Relaxed structures: Pn-3m Cu2O(110) on P42/mnm GeO2(100)

1 cell of Cu2O(110) on 2 of GeO2(100), with [001] along [010]; the film is strained by +3.8% and −4.1% in the plane and +0.4% along its normal. The learned potential PET-MAD placed the film on the substrate, for up to three pairs of terminations. DFT then relaxed up to 6 Å on each side of the interface, with the rest of the substrate held and the rest of the film rigid, and the same atoms of each slab alone.

The strained slab of Pn-3m Cu2O(110) alone (32 Cu and 16 O atoms), relaxed in r2SCAN+rVV10:
48
Lattice="0 4.3996 0 -5.7505 0 0 0 0 35.84" pbc="T T F"
Cu -4.513 2.866 6.744
O -4.508 1.137 7.43
O -1.632 3.341 7.367
Cu -3.004 0.102 7.509
Cu -0.263 0.105 7.509
Cu -1.629 2.288 8.86
Cu -4.502 2.034 9.082
Cu -3.071 0.054 10.417
Cu -0.179 0.054 10.418
O -1.625 1.194 10.359
O -4.5 3.292 10.443
Cu -4.5 2.189 11.9
Cu -1.624 2.189 11.901
O -4.501 1.131 13.405
O -1.625 3.248 13.406
Cu -3.064 4.388 13.405
Cu -0.188 4.39 13.406
Cu -4.499 2.189 14.911
Cu -1.624 2.189 14.91
O -1.626 1.131 16.415
O -4.5 3.248 16.416
Cu -3.063 4.39 16.415
Cu -0.189 4.388 16.414
Cu -4.5 2.189 17.919
Cu -1.624 2.189 17.921
O -4.501 1.131 19.425
O -1.625 3.248 19.425
Cu -3.064 4.388 19.424
Cu -0.188 4.39 19.425
Cu -4.499 2.189 20.93
Cu -1.624 2.189 20.929
O -1.626 1.131 22.435
O -4.5 3.248 22.435
Cu -3.063 4.39 22.435
Cu -0.189 4.388 22.434
Cu -4.5 2.189 23.939
Cu -1.624 2.189 23.94
Cu -3.049 0.061 25.417
Cu -0.197 0.055 25.422
O -1.625 3.297 25.389
O -4.501 1.19 25.474
Cu -1.624 2.048 26.751
Cu -4.502 2.254 26.996
Cu -3.148 0.111 28.313
Cu -0.115 0.108 28.317
O -1.63 1.14 28.386
O -4.506 3.331 28.466
Cu -1.636 2.876 29.102
